Relaxed structures: Mg2TiO4

In Mg2TiO4, one Ti atom in 4 was replaced by Zr or Bi. All runs used one cell of 28 atoms, in which the atoms and the lattice relaxed.

Mg2TiO4 (P4122), relaxed in r2SCAN (VASP):
{"group": "P4_122", "cell": {"a": 5.974, "c": 8.392}, "sites": [["Mg", "4a", 0, 0.2478, 0], ["Mg", "4c", 0.2519, 0.2519, 0.375], ["O", "8d", 0.0258, 0.262, 0.7526], ["O", "8d", 0.2602, 0.4828, 0.9839], ["Ti", "4b", 0.2365, 0.5, 0.75]]}

Mg2TiO4 (P4122), relaxed in r2SCAN-L (VASP):
{"group": "P4_122", "cell": {"a": 5.969, "c": 8.396}, "sites": [["Mg", "4a", 0, 0.2485, 0], ["Mg", "4c", 0.2518, 0.2518, 0.375], ["O", "8d", 0.0254, 0.2616, 0.7528], ["O", "8d", 0.2599, 0.4833, 0.984], ["Ti", "4b", 0.2363, 0.5, 0.75]]}

Zr substituting for Ti in Mg2TiO4 (P4122), 1 in 4, relaxed in r2SCAN (VASP):
28
Lattice="6.0339 0 0.0278 0 6.0167 0 0.039 0 8.4589" pbc="T T T"
Zr 3.017 1.446 0.014
Mg 0 1.478 0
O 4.537 0.094 0.069
O 4.531 2.943 0.191
Mg 1.509 4.496 1.077
O 3.177 1.568 2.096
O 5.914 1.586 2.139
Ti 4.654 3.013 2.186
O 5.905 4.435 2.212
Mg 4.589 6.003 2.153
O 3.141 4.445 2.273
Mg 1.546 1.519 3.215
O 4.49 3.132 4.124
Mg 0.02 4.538 4.229
Ti 3.036 4.609 4.243
O 4.47 5.855 4.228
O 1.603 5.855 4.259
O 1.583 3.132 4.363
Mg 4.527 1.519 5.272
O 2.932 4.445 6.213
O 0.159 1.586 6.348
Ti 1.418 3.013 6.301
O 0.168 4.435 6.275
Mg 1.484 6.003 6.334
O 2.896 1.568 6.39
Mg 4.564 4.496 7.409
O 1.542 2.943 8.296
O 1.536 0.094 8.418

Zr substituting for Ti in Mg2TiO4 (P4122), 1 in 4, relaxed in PBEsol (VASP):
28
Lattice="6.0365 0 0.0282 0 6.02 0 0.0395 0 8.4545" pbc="T T T"
Mg 0 1.487 0
Zr 3.018 1.459 0.014
O 4.533 0.103 0.064
O 4.527 2.949 0.196
Mg 1.511 4.5 1.079
O 3.177 1.574 2.092
O 5.909 1.59 2.144
Mg 4.581 6.005 2.15
Ti 4.652 3.013 2.188
O 5.9 4.433 2.207
O 3.14 4.439 2.278
Mg 1.546 1.519 3.213
O 4.486 3.131 4.118
Mg 0.02 4.533 4.227
Ti 3.038 4.607 4.241
O 4.467 5.851 4.231
O 1.609 5.851 4.252
O 1.59 3.131 4.364
Mg 4.53 1.519 5.27
O 2.936 4.439 6.205
O 0.168 1.59 6.339
Ti 1.424 3.013 6.295
O 0.176 4.433 6.276
Mg 1.495 6.005 6.333
O 2.9 1.574 6.391
Mg 4.565 4.5 7.404
O 1.549 2.949 8.286
O 1.543 0.103 8.419

Zr substituting for Ti in Mg2TiO4 (P4122), 1 in 4, relaxed in r2SCAN-L (VASP):
28
Lattice="6.0296 0 0.0284 0 6.0112 0 0.0397 0 8.4606" pbc="T T T"
Zr 3.015 1.447 0.014
Mg 0 1.486 0
O 4.538 0.094 0.068
O 4.527 2.947 0.188
Mg 1.51 4.495 1.085
O 3.174 1.563 2.099
O 5.913 1.583 2.138
Mg 4.594 5.997 2.149
Ti 4.65 3.009 2.187
O 5.904 4.431 2.215
O 3.139 4.444 2.274
Mg 1.544 1.514 3.216
O 4.488 3.124 4.126
Mg 0.02 4.523 4.23
Ti 3.035 4.609 4.244
O 4.472 5.85 4.227
O 1.597 5.85 4.262
O 1.581 3.124 4.363
Mg 4.525 1.514 5.273
O 2.931 4.444 6.215
Ti 1.42 3.009 6.302
O 0.165 4.431 6.274
Mg 1.476 5.997 6.34
O 0.156 1.583 6.351
O 2.896 1.563 6.39
Mg 4.559 4.495 7.404
O 1.542 2.947 8.301
O 1.532 0.094 8.421

Bi substituting for Ti in Mg2TiO4 (P4122), 1 in 4, spin-polarized, relaxed in r2SCAN (VASP):
28
Lattice="6.0721 0 0.0519 0 6.0481 0 0.0727 0 8.5303" pbc="T T T"
Mg 0 1.496 0
Bi 3.036 1.453 0.026
O 4.651 0.033 0.121
O 4.636 3.008 0.243
Mg 1.521 4.509 1.119
O 3.259 1.569 2.231
O 5.989 1.603 2.19
Mg 4.653 6.032 2.207
Ti 4.724 3.032 2.257
O 3.179 4.462 2.315
O 5.966 4.462 2.289
Mg 1.574 1.528 3.275
O 4.543 3.162 4.183
Mg 0.036 4.572 4.265
Ti 3.072 4.641 4.291
O 1.631 5.88 4.3
O 4.513 5.88 4.282
O 1.602 3.162 4.399
Mg 4.571 1.528 5.307
Ti 1.421 3.032 6.325
O 0.179 4.462 6.293
O 2.966 4.462 6.267
O 0.155 1.603 6.392
O 2.886 1.569 6.351
Mg 1.491 6.032 6.375
Mg 4.624 4.509 7.463
O 1.509 3.008 8.339
O 1.494 0.033 8.462

Bi substituting for Ti in Mg2TiO4 (P4122), 1 in 4, spin-polarized, relaxed in PBEsol (VASP):
28
Lattice="6.0734 0 0.0534 0 6.0504 0 0.0749 0 8.5359" pbc="T T T"
Mg 0 1.508 0
Bi 3.037 1.466 0.027
O 4.656 0.041 0.115
O 4.634 3.014 0.249
Mg 1.522 4.511 1.124
O 3.262 1.573 2.233
O 5.985 1.609 2.201
Mg 4.648 6.03 2.206
Ti 4.724 3.03 2.269
O 3.178 4.454 2.326
O 5.962 4.458 2.294
Mg 1.576 1.528 3.277
O 4.538 3.161 4.185
Mg 0.037 4.569 4.268
Ti 3.074 4.642 4.295
O 1.638 5.876 4.3
O 4.51 5.876 4.289
O 1.611 3.161 4.405
Mg 4.572 1.528 5.312
Ti 1.425 3.03 6.32
O 0.186 4.458 6.295
O 2.971 4.454 6.264
O 0.163 1.609 6.388
O 2.887 1.573 6.357
Mg 1.501 6.03 6.384
Mg 4.626 4.511 7.465
O 1.514 3.014 8.34
O 1.492 0.041 8.474

Bi substituting for Ti in Mg2TiO4 (P4122), 1 in 4, spin-polarized, relaxed in r2SCAN-L (VASP):
28
Lattice="6.0686 0 0.0532 0 6.0454 0 0.0745 0 8.5338" pbc="T T T"
Mg 0 1.5 0
Bi 3.034 1.462 0.027
O 4.656 0.034 0.12
O 4.64 3.013 0.243
Mg 1.523 4.512 1.12
O 3.262 1.564 2.24
O 5.993 1.599 2.191
Mg 4.651 6.026 2.202
Ti 4.729 3.026 2.267
O 3.177 4.459 2.317
O 5.968 4.462 2.294
Mg 1.577 1.526 3.273
O 4.545 3.156 4.189
Mg 0.037 4.568 4.267
Ti 3.072 4.643 4.293
O 1.629 5.879 4.303
O 4.514 5.879 4.283
O 1.598 3.156 4.398
Mg 4.566 1.526 5.314
O 2.881 1.564 6.347
Ti 1.414 3.026 6.32
O 0.175 4.462 6.293
O 2.966 4.459 6.27
O 0.15 1.599 6.396
Mg 1.492 6.026 6.385
Mg 4.62 4.512 7.467
O 1.503 3.013 8.344
O 1.487 0.034 8.467
